Relaxed structures from a DFT study of interstitial H in amorphous Ga-Zn oxide (Ga:Zn = 1:1)

They can include metastable forms and reference structures, such as a clean host or a free molecule. Learned potentials proposed many of the starting structures, and made any amorphous part.

A periodic cell (Ga36HO90Zn36, charge +1), relaxed in HSE06:
163
Lattice="12.6926 0 0 0 12.6926 0 0 0 12.6926" pbc="T T T"
Zn 10.672 2.777 0.141
O 10.959 7.879 0.128
O 4.225 9.348 0.058
O 7.513 0.026 0.345
O 5.591 3.015 0.257
O 1.971 3.458 0.393
O 11.607 4.793 0.428
Ga 7.34 6.746 0.362
O 4.253 12.554 0.451
O 8.695 2.945 0.675
Ga 1.175 1.864 0.792
Ga 2.473 9.221 0.776
Zn 7.22 10.771 0.798
O 8.866 5.878 0.92
O 9.214 10.454 1.047
Ga 8.172 1.328 1.42
O 12.153 2.288 1.361
O 2.183 10.972 1.419
O 11.932 11.757 1.441
Ga 5.084 8.753 1.538
O 4.017 5.369 1.582
O 6.066 7.23 1.58
O 0.592 8.902 1.624
Ga 10.155 11.663 2.012
Ga 3.29 12.365 1.987
Ga 5.785 3.014 2.131
Zn 2.803 4.034 2.105
O 2.066 1.065 2.209
O 3.371 8.337 2.235
O 6.038 10.139 2.228
Ga 0.552 10.695 2.192
O 9.647 0.696 2.306
Zn 12.12 4.24 2.277
Zn 8.691 4.5 2.363
O 6.683 4.562 2.416
O 6.796 1.591 2.614
Ga 5.388 5.877 2.662
Ga 12.518 7.879 2.931
Zn 11.094 1.816 2.974
O 10.396 3.624 3.15
O 4.256 3.001 3.167
O 1.242 3.882 3.227
O 12.366 6.013 3.218
O 10.801 8.241 3.339
O 4.15 12.137 3.63
Zn 5.977 0.296 3.844
O 10.33 11.284 3.837
Zn 1.544 2.003 3.857
Ga 2.753 7.958 3.911
O 7.503 11.755 3.946
Zn 10.436 6.524 4.028
O 7.876 8.73 4.005
Ga 6.685 10.073 3.983
O 0.643 10.914 3.966
O 8.804 5.539 4.076
Ga 1.147 5.435 4.323
O 5.545 6.694 4.25
Zn 9.656 9.356 4.277
O 12.423 1.347 4.357
O 2.852 6.168 4.353
O 0.939 7.977 4.364
Zn 7.444 6.903 4.573
Zn 12.018 12.059 4.599
H 8.895 1.459 4.97
Ga 4.353 2.772 4.982
Zn 10.036 4.189 4.997
O 3.036 9.358 5.032
Ga 8.947 11.845 5.032
Ga 3.848 10.987 5.108
O 5.683 1.558 5.358
Zn 1.1 9.679 5.411
O 5.604 10.476 5.445
O 2.672 2.158 5.509
O 9.123 0.849 5.677
Zn 4.353 6.237 5.679
O 0.73 4.687 5.902
O 4.566 4.279 6.048
O 10.634 5.969 5.962
O 9.257 10.312 5.997
Ga 12.1 1.693 6.188
O 10.805 2.966 6.232
O 7.743 6.993 6.484
O 2.737 11.642 6.467
O 11.873 12.54 6.456
Zn 2.301 0.794 6.915
Zn 1.883 3.564 6.861
O 12.604 9.669 6.94
Ga 6.555 1.513 6.958
Zn 12.129 5.473 7.058
Ga 9.337 6.496 7.13
O 7.821 2.803 7.349
O 4.658 7.302 7.261
Zn 6.166 10.75 7.331
O 0.726 2.027 7.447
Zn 9.585 2.055 7.391
O 7.037 12.543 7.436
Ga 9.352 9.631 7.683
Zn 6.479 7.123 7.848
Ga 12.187 11.321 7.761
Ga 4.677 4.069 7.851
O 5.307 2.309 8.148
O 0.58 6.692 8.087
O 9.912 7.964 8.13
Ga 0.537 8.468 8.213
O 4.591 10.237 8.334
O 2.976 3.931 8.433
O 8.954 5.225 8.42
Ga 2.879 11.101 8.367
Ga 3.959 8.474 8.48
O 2.246 9.197 8.51
O 7.751 10.155 8.483
O 10.467 10.974 8.505
Zn 8.494 11.999 8.599
O 3.17 0.327 8.655
Ga 7.527 4.068 8.668
O 5.972 5.053 8.683
O 10.769 1.431 8.769
O 11.54 4.565 8.758
O 0.915 11.516 8.935
Zn 12.298 2.747 9.08
Ga 4.533 1.263 9.414
O 7.138 7.574 9.647
Zn 0.247 5.612 9.652
Ga 9.99 4.487 9.896
Zn 9.12 7.465 9.914
O 12.57 8.921 9.891
O 4.182 7.608 10.077
O 8.521 0.342 10.175
Zn 11.029 10.164 10.218
O 8.205 3.564 10.281
O 0.875 3.695 10.334
Ga 2.694 3.706 10.283
Zn 5.648 6.379 10.335
Zn 7.282 9.383 10.411
Zn 2.114 0.333 10.544
Ga 10.04 1.363 10.458
Ga 1.215 10.216 10.536
O 2.843 11.187 10.588
O 5.648 0.696 10.704
O 3.39 2.031 10.716
O 9.439 9.315 10.785
O 10.703 3.065 10.898
O 10.037 6.056 10.872
O 3.583 5.105 11.043
Zn 2.662 6.987 11.008
O 0.843 6.321 11.345
Ga 7.151 12.542 11.267
O 12.362 10.9 11.431
O 6.507 10.804 11.484
Zn 12.621 8.015 11.818
O 1.729 8.815 11.816
Zn 4.438 11.018 11.804
O 6.454 5.543 11.938
O 0.95 0.723 12.048
O 10.616 0.668 12.054
Zn 7.435 3.761 12.06
Zn 0.631 4.543 12.188
Zn 4.667 1.482 12.283
Ga 12.121 12.422 12.363
O 7.77 8.413 12.513
Zn 4.657 4.778 12.577
Ga 9.499 9.018 12.622
Ga 10.418 6.098 12.673

A periodic cell (Ga36HO90Zn36, charge -1), relaxed in r2SCAN:
163
Lattice="12.6926 0 0 0 12.6926 0 0 0 12.6926" pbc="T T T"
Zn 10.678 2.785 0.12
O 10.987 7.88 0.124
O 4.295 9.438 0.068
O 5.594 3.012 0.185
O 7.573 12.689 0.265
O 1.98 3.434 0.436
O 11.638 4.771 0.413
Ga 7.37 6.758 0.359
O 4.273 12.615 0.437
O 8.692 2.96 0.638
Ga 2.534 9.22 0.743
Zn 7.27 10.742 0.742
Ga 1.18 1.834 0.829
O 8.899 5.9 0.923
O 9.258 10.447 1.091
Ga 8.169 1.321 1.343
O 12.131 2.264 1.338
O 2.214 10.953 1.437
Ga 5.145 8.792 1.54
O 11.945 11.743 1.457
O 4 5.331 1.579
O 6.067 7.227 1.552
O 0.63 8.842 1.585
Ga 3.326 12.373 1.977
Ga 5.787 3.003 2.063
Ga 10.168 11.676 2.08
O 9.638 0.712 2.231
O 2.084 1.047 2.247
Zn 2.808 3.972 2.172
O 3.421 8.283 2.173
O 6.118 10.171 2.239
Ga 0.56 10.64 2.159
Zn 12.167 4.184 2.272
Zn 8.688 4.503 2.334
O 6.685 4.564 2.373
O 6.777 1.556 2.516
Ga 5.379 5.878 2.638
Ga 12.573 7.846 2.941
Zn 10.994 1.858 2.961
O 10.376 3.691 3.103
O 4.314 3.008 3.166
O 12.39 5.97 3.194
O 1.248 3.769 3.287
O 10.853 8.22 3.354
O 4.226 12.098 3.61
Zn 6.036 0.308 3.822
Ga 2.824 7.85 3.85
O 7.979 8.742 3.947
O 0.544 10.723 3.946
O 10.337 11.398 3.93
Zn 1.59 1.822 4.025
Zn 10.443 6.485 4.003
Ga 6.817 10.111 3.985
O 7.594 11.813 4.024
O 8.772 5.553 4.059
O 5.534 6.792 4.19
O 12.278 1.383 4.285
Ga 1.161 5.367 4.327
O 2.908 6.057 4.326
Zn 9.771 9.389 4.308
O 1.019 7.887 4.363
Zn 7.451 6.953 4.533
Zn 12.163 12.102 4.569
O 3.136 9.276 4.93
Ga 4.509 2.894 4.997
Zn 9.935 4.148 4.989
H 1.524 0.403 5.141
Ga 3.94 10.909 5.061
Ga 8.989 11.889 5.23
O 5.803 1.601 5.296
Zn 1.222 9.625 5.41
O 5.702 10.45 5.461
O 2.865 2.386 5.612
Zn 4.411 6.281 5.67
O 0.677 4.679 5.914
O 4.86 4.399 6.034
O 10.594 5.941 5.955
O 9.3 10.226 6.003
Ga 12.086 1.679 6.144
O 10.642 2.804 6.115
O 11.747 12.523 6.422
O 7.701 6.999 6.454
O 2.851 11.433 6.463
O 8.538 0.369 6.58
Zn 2.331 0.689 6.639
Ga 6.653 1.518 6.905
Zn 1.872 3.561 6.872
O 12.679 9.647 6.902
Zn 12.091 5.482 7.061
Ga 9.304 6.527 7.116
O 7.875 2.845 7.348
O 4.641 7.338 7.265
Zn 9.578 1.916 7.416
O 0.682 2.057 7.408
Zn 6.06 10.726 7.365
Ga 9.392 9.703 7.737
Ga 12.215 11.316 7.714
Ga 4.685 4.131 7.838
Zn 6.465 7.116 7.849
O 6.187 0.005 7.925
O 5.378 2.446 8.134
O 0.556 6.677 8.093
O 9.881 7.985 8.134
Ga 0.527 8.457 8.225
O 2.962 4.111 8.386
O 8.92 5.288 8.444
O 7.745 10.304 8.425
Ga 2.897 11.104 8.369
Zn 8.206 12.217 8.363
O 3.182 0.333 8.505
O 4.599 10.184 8.469
O 10.584 10.917 8.535
Ga 7.495 4.086 8.645
Ga 3.947 8.443 8.551
O 2.236 9.167 8.604
O 11.517 4.545 8.746
O 5.979 5.147 8.7
O 10.857 1.408 8.769
O 0.94 11.493 8.903
Zn 12.334 2.73 9.036
Ga 4.832 0.939 9.053
O 7.155 7.638 9.632
Zn 0.246 5.577 9.653
Ga 9.966 4.468 9.883
Zn 9.136 7.455 9.912
O 12.573 8.891 9.914
O 8.5 0.368 10.052
O 4.196 7.571 10.137
Ga 2.731 3.65 10.201
O 8.174 3.588 10.265
O 0.892 3.682 10.305
Zn 7.312 9.442 10.341
Zn 11.064 10.169 10.25
Ga 10.077 1.302 10.418
Zn 5.697 6.395 10.35
Zn 2.214 0.417 10.498
Ga 1.259 10.209 10.501
O 3.411 1.996 10.601
O 2.865 11.237 10.577
O 5.593 0.597 10.681
O 9.444 9.323 10.785
O 10.665 3.039 10.893
O 10.046 6.045 10.871
O 3.553 5.062 11.045
Zn 2.656 6.913 11.003
Ga 7.167 12.539 11.193
O 0.834 6.302 11.354
O 6.544 10.792 11.46
O 12.421 10.855 11.472
Zn 12.662 8.031 11.838
O 1.792 8.8 11.789
Zn 4.476 11.101 11.775
O 6.467 5.556 11.943
O 10.62 0.592 12.012
Zn 7.414 3.753 12.031
O 0.991 0.706 12.056
Zn 4.59 1.526 12.132
Zn 0.679 4.503 12.177
Ga 12.157 12.406 12.364
Zn 4.635 4.767 12.562
O 7.785 8.451 12.565
Ga 9.53 9.027 12.631
Ga 10.459 6.09 12.667

A periodic cell (Ga36HO90Zn36, charge -1), relaxed in HSE06:
163
Lattice="12.6926 0 0 0 12.6926 0 0 0 12.6926" pbc="T T T"
Zn 10.674 2.783 0.115
O 10.985 7.876 0.116
O 4.29 9.438 0.074
O 5.593 3.013 0.195
O 7.573 12.689 0.268
O 1.964 3.431 0.449
O 11.639 4.78 0.412
Ga 7.37 6.759 0.365
O 4.26 12.617 0.435
O 8.688 2.951 0.635
Ga 2.531 9.227 0.745
Zn 7.277 10.737 0.74
Ga 1.171 1.833 0.838
O 8.899 5.9 0.917
O 9.266 10.445 1.088
Ga 8.167 1.32 1.344
O 12.127 2.268 1.337
O 11.94 11.734 1.445
O 6.061 7.228 1.548
Ga 5.138 8.787 1.539
O 2.213 10.95 1.452
O 4.007 5.325 1.584
O 0.623 8.848 1.593
Ga 3.323 12.374 1.977
Ga 5.794 3.009 2.066
Ga 10.169 11.68 2.071
O 9.637 0.711 2.225
O 2.087 1.049 2.247
Zn 2.813 3.965 2.171
O 3.415 8.283 2.165
O 6.12 10.156 2.235
Ga 0.555 10.642 2.157
Zn 12.167 4.192 2.27
Zn 8.692 4.518 2.342
O 6.688 4.565 2.373
O 6.777 1.561 2.512
Ga 5.383 5.875 2.634
Ga 12.567 7.847 2.937
Zn 10.992 1.864 2.959
O 10.381 3.696 3.105
O 4.326 3.016 3.172
O 12.403 5.975 3.199
O 1.251 3.777 3.289
O 10.856 8.213 3.37
O 4.227 12.097 3.604
Zn 6.037 0.319 3.824
Ga 2.813 7.863 3.839
O 0.526 10.736 3.939
O 10.316 11.404 3.921
Zn 1.587 1.817 4.025
Zn 10.461 6.478 4.023
O 7.967 8.745 3.957
Ga 6.805 10.109 3.982
O 7.578 11.807 4.036
O 8.784 5.555 4.065
O 5.541 6.771 4.188
O 12.274 1.377 4.285
Ga 1.169 5.367 4.324
O 2.9 6.08 4.326
O 1.015 7.901 4.348
Zn 9.756 9.396 4.287
Zn 7.453 6.95 4.538
Zn 12.137 12.101 4.572
O 3.124 9.292 4.906
Ga 4.507 2.895 5
Zn 9.936 4.139 4.992
Ga 3.941 10.912 5.054
H 1.491 0.396 5.173
Ga 8.974 11.88 5.231
O 5.807 1.613 5.3
Zn 1.207 9.625 5.387
O 5.694 10.442 5.455
O 2.869 2.374 5.609
Zn 4.409 6.28 5.667
O 0.706 4.705 5.922
O 4.837 4.395 6.042
O 10.595 5.929 5.967
O 9.31 10.227 5.997
Ga 12.096 1.665 6.143
O 10.646 2.781 6.099
O 11.755 12.518 6.431
O 7.709 6.984 6.457
O 2.888 11.442 6.471
O 8.534 0.361 6.578
Zn 2.345 0.684 6.648
Ga 6.646 1.524 6.909
Zn 1.88 3.555 6.869
O 0.002 9.64 6.903
Zn 12.106 5.491 7.062
Ga 9.307 6.519 7.121
O 4.646 7.342 7.264
Zn 9.576 1.908 7.396
O 0.672 2.073 7.408
O 7.868 2.837 7.358
Zn 6.047 10.73 7.362
Ga 9.395 9.704 7.727
Ga 12.225 11.303 7.709
Ga 4.688 4.125 7.844
Zn 6.469 7.108 7.842
O 6.186 0.01 7.921
O 5.372 2.44 8.133
O 0.556 6.687 8.102
O 9.868 7.986 8.128
Ga 0.544 8.463 8.229
O 2.97 4.1 8.392
O 8.921 5.281 8.443
O 7.752 10.308 8.41
Ga 2.903 11.099 8.371
Zn 8.195 12.222 8.365
O 3.191 0.324 8.52
O 4.601 10.177 8.476
O 10.597 10.899 8.524
Ga 7.5 4.085 8.647
Ga 3.953 8.438 8.553
O 2.248 9.163 8.597
O 5.982 5.136 8.699
O 10.841 1.42 8.771
O 11.512 4.556 8.752
O 0.948 11.477 8.892
Zn 12.32 2.741 9.028
Ga 4.837 0.935 9.054
O 7.155 7.645 9.626
Zn 0.248 5.577 9.651
Ga 9.963 4.473 9.886
Zn 9.136 7.458 9.911
O 12.587 8.896 9.913
O 8.498 0.364 10.058
O 4.196 7.557 10.129
Ga 2.728 3.646 10.202
Zn 11.067 10.163 10.24
O 8.171 3.596 10.265
O 0.892 3.685 10.302
Zn 5.714 6.404 10.347
Zn 7.325 9.457 10.324
Ga 10.069 1.307 10.415
Zn 2.224 0.413 10.518
Ga 1.257 10.214 10.504
O 3.407 1.997 10.609
O 2.859 11.233 10.581
O 5.604 0.609 10.677
O 9.448 9.321 10.79
O 10.65 3.041 10.891
O 10.034 6.044 10.875
Zn 2.663 6.904 11.01
O 3.539 5.05 11.06
Ga 7.167 12.542 11.2
O 0.836 6.305 11.351
O 6.549 10.796 11.455
O 12.419 10.867 11.456
Zn 12.668 8.028 11.832
O 1.789 8.81 11.799
Zn 4.473 11.097 11.782
O 6.467 5.564 11.948
O 10.628 0.597 11.998
Zn 7.415 3.757 12.033
O 0.988 0.704 12.071
Zn 4.598 1.527 12.13
Zn 0.681 4.506 12.173
Ga 12.155 12.406 12.358
Zn 4.64 4.768 12.564
O 7.797 8.444 12.572
Ga 9.533 9.024 12.631
Ga 10.456 6.09 12.664

A periodic cell (Ga36HO90Zn36, charge -1), relaxed in r2SCAN:
163
Lattice="12.6926 0 0 0 12.6926 0 0 0 12.6926" pbc="T T T"
Zn 10.729 2.766 0.123
O 10.99 7.851 0.149
O 4.28 9.363 0.066
O 5.64 3.052 0.204
O 4.176 12.625 0.194
O 7.62 12.677 0.269
O 2.008 3.435 0.409
O 11.649 4.766 0.415
Ga 7.372 6.773 0.357
O 8.752 2.968 0.634
Zn 7.33 10.701 0.693
Ga 1.208 1.839 0.817
Ga 2.522 9.205 0.787
O 8.888 5.872 0.904
O 9.322 10.465 1.067
Ga 8.258 1.317 1.333
O 12.184 2.275 1.372
O 2.224 10.984 1.366
O 11.979 11.792 1.538
O 4.036 5.356 1.562
O 6.075 7.215 1.564
Ga 5.151 8.779 1.554
O 0.671 8.894 1.651
Ga 3.387 12.388 1.83
Ga 5.814 3.003 2.085
Zn 2.846 4.008 2.118
Ga 10.191 11.667 2.119
O 2.135 1.043 2.216
O 6.214 10.117 2.172
Ga 0.623 10.703 2.208
O 9.714 0.724 2.271
Zn 12.179 4.225 2.275
Zn 8.725 4.461 2.323
O 3.444 8.364 2.267
O 6.713 4.556 2.392
O 6.868 1.595 2.493
Ga 5.406 5.866 2.653
Zn 11.14 1.816 3.019
Ga 12.635 7.889 2.995
O 10.449 3.637 3.12
O 4.302 2.979 3.156
O 1.292 3.852 3.246
O 12.432 6.012 3.196
O 4.445 12.07 3.301
O 10.907 8.237 3.367
Zn 6.14 0.287 3.718
Zn 1.637 1.968 3.88
O 8.092 8.666 3.873
Ga 6.935 10.043 3.898
O 7.683 11.775 3.937
O 8.832 5.524 4.03
Zn 10.471 6.501 3.99
Ga 2.87 7.975 3.977
O 0.68 10.823 3.994
O 10.384 11.383 3.963
O 5.598 6.717 4.229
Ga 1.205 5.443 4.311
O 2.933 6.135 4.308
O 12.512 1.323 4.363
O 1.043 7.942 4.446
Zn 9.83 9.362 4.358
Zn 7.504 6.924 4.52
Zn 12.144 12.035 4.652
Ga 4.142 11.054 4.94
Ga 4.441 2.727 4.985
Zn 9.98 4.142 4.976
O 3.161 9.41 5.065
O 5.847 1.562 5.232
Ga 8.992 11.867 5.222
O 5.837 10.301 5.361
O 2.744 2.135 5.545
Zn 1.218 9.684 5.51
Zn 4.415 6.215 5.655
O 0.708 4.682 5.871
O 10.62 5.92 5.948
O 4.609 4.278 6.007
O 9.295 10.208 6.004
O 10.645 2.74 6.066
H 2.663 11.612 6.079
Ga 12.103 1.667 6.186
O 7.723 6.955 6.447
O 11.742 12.533 6.471
O 8.541 0.355 6.562
Ga 6.689 1.461 6.848
Zn 1.915 3.604 6.816
O 1.907 11.623 6.755
O 12.558 9.608 6.941
Zn 12.124 5.475 7.05
Zn 2.28 0.889 7.057
Ga 9.327 6.498 7.114
O 4.644 7.285 7.242
Zn 6.014 10.695 7.27
Zn 9.586 1.895 7.414
O 0.709 2.095 7.434
O 7.874 2.804 7.366
Ga 9.379 9.666 7.733
Ga 4.683 4.06 7.829
Zn 6.471 7.123 7.824
Ga 12.205 11.296 7.756
O 6.248 12.638 7.899
O 5.322 2.347 8.001
O 0.558 6.662 8.102
O 9.891 7.957 8.137
Ga 0.452 8.441 8.258
O 4.467 10.211 8.307
O 2.958 4.03 8.387
O 8.936 5.261 8.44
O 7.71 10.251 8.389
Zn 8.248 12.153 8.355
Ga 3.893 8.439 8.451
O 10.523 10.926 8.538
Ga 2.733 11.066 8.516
O 3.265 0.24 8.611
O 2.172 9.133 8.557
Ga 7.517 4.064 8.651
O 11.534 4.531 8.729
O 5.974 5.082 8.669
O 10.884 1.413 8.761
Ga 4.945 0.853 9.016
Zn 12.335 2.731 9.114
O 0.79 11.448 9.105
O 7.148 7.614 9.618
Zn 0.256 5.563 9.655
Ga 9.988 4.456 9.878
Zn 9.127 7.428 9.911
O 8.585 0.287 10.049
O 12.514 8.861 9.962
O 4.18 7.604 10.066
Ga 2.743 3.645 10.226
Zn 11.018 10.183 10.249
O 8.206 3.572 10.272
O 0.904 3.686 10.327
Zn 5.657 6.39 10.31
Zn 7.32 9.442 10.295
Ga 10.108 1.291 10.417
O 5.774 0.791 10.63
O 3.414 2.004 10.649
Ga 1.141 10.204 10.625
O 2.826 11.15 10.599
Zn 2.361 0.371 10.747
O 9.42 9.291 10.783
O 10.715 3.032 10.88
O 10.069 6.032 10.863
O 3.595 5.081 11.013
Zn 2.665 6.95 10.977
Ga 7.219 12.547 11.193
O 0.862 6.292 11.349
O 6.528 10.811 11.402
O 12.301 10.787 11.603
Zn 4.488 10.988 11.746
Zn 12.641 7.978 11.843
O 1.757 8.783 11.833
O 6.487 5.582 11.91
O 10.637 0.642 12.049
Zn 7.452 3.777 12.042
O 0.973 0.668 12.099
Zn 4.704 1.589 12.086
Zn 0.692 4.514 12.189
Ga 12.13 12.389 12.427
Zn 4.675 4.799 12.545
O 7.798 8.478 12.604
Ga 9.559 9.018 12.634
Ga 10.452 6.071 12.667

A periodic cell (Ga36HO90Zn36, charge -1), relaxed in HSE06:
163
Lattice="12.6926 0 0 0 12.6926 0 0 0 12.6926" pbc="T T T"
Zn 10.717 2.761 0.124
O 10.994 7.84 0.143
O 4.282 9.394 0.077
O 4.015 12.67 0.09
O 5.659 3.063 0.217
O 7.6 12.678 0.276
O 1.985 3.425 0.435
O 11.649 4.767 0.411
Ga 7.379 6.779 0.367
O 8.746 2.957 0.632
Zn 7.351 10.679 0.697
Ga 2.523 9.217 0.782
Ga 1.17 1.853 0.873
O 8.888 5.863 0.892
O 9.34 10.467 1.056
Ga 8.246 1.318 1.337
O 12.153 2.291 1.402
O 2.21 10.981 1.385
O 6.064 7.22 1.548
O 11.969 11.773 1.534
O 4.048 5.348 1.557
Ga 5.148 8.785 1.553
O 0.666 8.883 1.646
Ga 3.362 12.407 1.804
Ga 5.823 3.026 2.096
Zn 2.843 4.018 2.126
Ga 10.187 11.675 2.115
O 2.125 1.055 2.239
O 3.441 8.35 2.238
O 6.222 10.104 2.167
Ga 0.606 10.683 2.205
O 9.707 0.726 2.258
Zn 12.164 4.232 2.282
Zn 8.725 4.485 2.342
O 6.715 4.575 2.401
O 6.863 1.61 2.492
Ga 5.403 5.878 2.647
Zn 11.113 1.824 3.044
Ga 12.62 7.886 2.983
O 10.432 3.644 3.137
O 4.315 3.003 3.161
O 12.412 6.013 3.188
O 4.464 12.082 3.218
O 1.288 3.878 3.257
O 10.911 8.24 3.399
Zn 6.121 0.307 3.722
Zn 1.623 1.993 3.898
O 8.057 8.697 3.893
Ga 6.892 10.067 3.912
O 8.839 5.545 4.041
Zn 10.492 6.499 4.015
Ga 2.884 7.968 3.952
O 0.594 10.743 3.989
O 10.353 11.401 3.956
O 7.659 11.786 3.951
O 5.598 6.723 4.218
Ga 1.206 5.489 4.31
O 2.955 6.135 4.293
Zn 9.8 9.384 4.33
O 12.507 1.303 4.366
O 1.053 7.868 4.415
Zn 7.502 6.939 4.522
Zn 12.128 12.018 4.65
Ga 4.072 11.133 4.939
Ga 4.445 2.752 4.986
Zn 9.974 4.143 4.992
O 3.142 9.407 5.021
O 5.846 1.59 5.241
Ga 8.97 11.869 5.225
O 5.785 10.349 5.348
O 2.753 2.166 5.541
Zn 1.213 9.617 5.484
Zn 4.425 6.224 5.656
O 0.739 4.733 5.877
O 10.656 2.715 6.045
O 4.625 4.288 6.021
O 10.618 5.906 5.966
O 9.298 10.22 5.999
H 2.525 11.585 6.073
Ga 12.105 1.634 6.191
O 7.724 6.937 6.446
O 11.741 12.509 6.472
O 8.539 0.361 6.558
Zn 1.912 3.607 6.806
O 1.826 11.625 6.79
Ga 6.682 1.484 6.855
O 12.58 9.554 6.933
Zn 2.316 0.876 7.022
Zn 12.136 5.482 7.058
Ga 9.324 6.497 7.118
O 4.643 7.298 7.25
Zn 5.965 10.737 7.253
Zn 9.586 1.896 7.393
O 0.717 2.089 7.409
O 7.879 2.817 7.357
Ga 9.389 9.68 7.722
Ga 12.251 11.256 7.725
Ga 4.689 4.068 7.838
Zn 6.473 7.129 7.814
O 6.253 12.664 7.897
O 5.358 2.373 8.042
O 0.571 6.653 8.121
O 9.873 7.963 8.123
Ga 0.477 8.428 8.276
O 4.464 10.209 8.33
Zn 8.219 12.168 8.346
O 2.967 4.008 8.386
O 8.946 5.257 8.437
O 7.72 10.266 8.372
O 3.321 0.221 8.532
Ga 3.898 8.443 8.47
O 10.566 10.896 8.518
Ga 2.729 11.094 8.529
Ga 7.521 4.07 8.644
O 2.182 9.128 8.59
O 11.538 4.524 8.736
O 5.983 5.09 8.667
O 10.878 1.432 8.755
Ga 4.936 0.872 9.026
Zn 12.35 2.724 9.089
O 0.787 11.39 9.107
O 7.161 7.626 9.607
Zn 0.266 5.544 9.66
Ga 9.99 4.451 9.877
Zn 9.143 7.431 9.904
O 8.598 0.279 10.049
O 12.521 8.834 9.971
O 4.189 7.584 10.071
Ga 2.747 3.605 10.216
Zn 11.041 10.171 10.231
O 8.202 3.583 10.264
O 0.913 3.666 10.324
Zn 5.695 6.408 10.305
Zn 7.356 9.464 10.255
Ga 10.119 1.288 10.409
O 5.788 0.754 10.629
O 3.451 1.975 10.625
Ga 1.151 10.187 10.61
O 2.836 11.147 10.596
O 9.435 9.291 10.785
O 10.695 3.026 10.886
O 10.062 6.025 10.863
O 3.579 5.041 11.021
Zn 2.679 6.913 10.977
Zn 2.497 0.323 11.069
Ga 7.244 12.537 11.195
O 0.87 6.281 11.351
O 6.55 10.805 11.397
O 12.317 10.778 11.598
Zn 4.521 10.96 11.696
Zn 12.658 7.97 11.845
O 1.769 8.784 11.835
O 6.493 5.596 11.914
O 10.649 0.629 12.031
Zn 7.475 3.798 12.043
Zn 4.77 1.614 12.067
O 0.951 0.674 12.173
Zn 0.696 4.505 12.184
Ga 12.125 12.368 12.427
Zn 4.687 4.806 12.538
O 7.825 8.474 12.622
Ga 9.577 9.016 12.63
Ga 10.453 6.064 12.66
